Crystal record: Ba5SrS3I6 (Cm)

Ba5SrS3I6 was built from Sr2TeI2 (R-3m; itself a constructed crystal) by replacing Te by S, then replacing 83.3% of the Sr by Ba in an ordered pattern.

How was it computed?
The geometry is from HSE06+D3 (VASP, 520 eV cutoff) under symmetry constraints. Values from r2SCAN+D3(BJ) (our DFT code) follow a separate relaxation.

Computing times, on virtual CPUs of a shared AMD EPYC server
Method | k-points | One run
HSE06+D3 (VASP) | 2×2×2 | not given
r2SCAN+D3(BJ) (our DFT code) | 4×4×3 | 2.2 min on 2 CPUs
r2SCAN+D3(BJ) (our DFT code, second run) | 4×4×3 | 97 s on 2 CPUs
TM (VASP) | 4×4×3 | not given
One run is the wall time to compute the 15-atom cell from scratch, at fixed geometry with those k-points, plus any analysis of its bands, orbitals and charges, which differs between methods. Semilocal runs correct the energies, forces and stresses of HSE06+D3 (VASP) for a coarse k-mesh, and a single run's time leaves them out.

Spin-orbit coupling is left out of the properties listed below, though the crystal holds I. The formation energy's elemental references include the I2 molecule and the S8 molecule. HSE06+D3 (VASP): In tests on layered crystals, this functional mostly had a layer's own lattice within 1%, but put the layers 2 to 3% too far apart. The HSE06+D3 k-mesh is coarse, which can put its gap about 0.05 eV off.

Where are the atoms?
{"space_group": "Cm (No. 8)", "abc_angstrom": [8.165, 14.151, 11.331], "angles": [90, 103.88, 90], "sites": [["Ba", "4b", 0.0525, 0.3331, 0.1571], ["Ba", "2a", 0.0523, 0, 0.1582], ["Ba", "4b", 0.2787, 0.3334, 0.8358], ["Sr", "2a", 0.2831, 0, 0.8497], ["S", "4b", 0.1685, 0.1634, 0.9968], ["S", "2a", 0.6596, 0, 0.9968], ["I", "4b", 0.3783, 0.1567, 0.6649], ["I", "2a", 0.9082, 0, 0.6647], ["I", "2a", 0.4478, 0, 0.3402], ["I", "4b", 0.4464, 0.3328, 0.3406]]}

What does the calculation predict?
Property | Method and value
Band gap (eV) | HSE06+D3 gives 3.76, r2SCAN+D3(BJ) gives 3.14
Formation energy (eV/atom) | r2SCAN+D3(BJ) gives −2.323
Volume per atom (Å³) | HSE06+D3 gives 42.36, r2SCAN+D3(BJ) gives 41.80
Harmonic-mean hole mass (m_e) | HSE06+D3 gives 0.95, r2SCAN+D3(BJ) gives 0.85

In HSE06+D3 the gap is indirect; the valence edge is mainly I p and S p; the conduction edge is mainly Ba d.

What is known of its stability?
Its HSE06+D3 energy of mixing from Sr2SI2 and Ba2SI2 in the R-3m structure is +3 meV/atom.